Relaxed point defects in UTaC2 (R-3m)

Each is one defect in a periodic cell, named by the atoms that it adds and removes. Nearby atoms may have rearranged, and its site needn't be the most stable one. Unless it was free, the lattice is the bulk crystal's, which may come from another functional.

One C vacancy (C35Ta18U18, net moment 1.3 μB), relaxed in r2SCAN:
71
Lattice="9.7353 0 0 -4.8676 -8.431 0 -16.2255 -7.4942 -11.35" pbc="T T T"
U -14.61 -15.92 -11.346
U -16.231 -13.112 -11.334
U -12.989 -13.112 -11.346
U -11.355 -10.306 -11.338
U -6.486 -7.497 -11.295
C -14.607 -12.179 -9.753
C -11.359 -6.554 -9.753
C -11.355 -12.188 -9.743
C -8.11 -12.18 -9.75
C -12.988 -9.363 -9.745
C -9.726 -9.365 -9.743
C -6.491 -9.355 -9.731
C -8.1 -6.565 -9.732
C -4.879 -6.563 -9.731
Ta -11.356 -13.943 -8.545
Ta -12.988 -11.245 -8.499
Ta -9.727 -11.246 -8.499
Ta -6.49 -11.217 -8.496
Ta -8.206 -8.487 -8.545
Ta -4.772 -8.486 -8.546
Ta -11.358 -8.423 -8.499
Ta -9.715 -5.632 -8.495
Ta -3.266 -5.633 -8.496
C -12.97 -13.121 -7.246
C -9.744 -13.121 -7.245
C -6.49 -13.115 -7.235
C -11.358 -10.305 -7.231
C -8.112 -10.294 -7.245
C -4.867 -10.293 -7.246
C -9.725 -7.5 -7.246
C -3.254 -7.501 -7.246
U -8.124 -12.172 -5.68
U -4.856 -12.17 -5.679
U -9.725 -9.362 -5.665
U -3.256 -9.362 -5.664
U -1.623 -6.571 -5.679
U -6.49 -3.759 -5.665
U -6.488 -9.309 -5.612
U -8.065 -6.585 -5.613
U -4.918 -6.589 -5.612
C -8.109 -8.43 -4.055
C -1.623 -8.434 -4.082
C -6.489 -5.625 -4.055
C -3.274 -5.638 -4.112
C 0.027 -5.636 -4.11
C -4.87 -2.809 -4.08
C -1.622 -2.777 -4.112
C 1.625 -2.808 -4.082
C -4.87 -8.43 -4.05
Ta -6.486 -7.496 -2.79
Ta -3.246 -7.499 -2.822
Ta -0.002 -7.496 -2.829
Ta -4.868 -4.681 -2.826
Ta -1.622 -4.684 -2.846
Ta 1.623 -4.681 -2.829
Ta -3.248 -1.875 -2.826
Ta 0.003 -1.87 -2.822
Ta 3.245 -1.874 -2.827
C -6.49 -9.373 -1.556
C -3.244 -9.368 -1.569
C -0.001 -9.367 -1.576
C -4.863 -6.555 -1.556
C 1.617 -6.554 -1.565
C -1.621 -6.549 -1.589
C -3.236 -3.752 -1.587
C -0.007 -3.753 -1.589
C 3.244 -3.747 -1.576
U -1.619 -8.42 -0.002
U -3.23 -5.619 -0.006
U -1.617 -2.824 -0.006
U 1.615 -2.818 -0.002
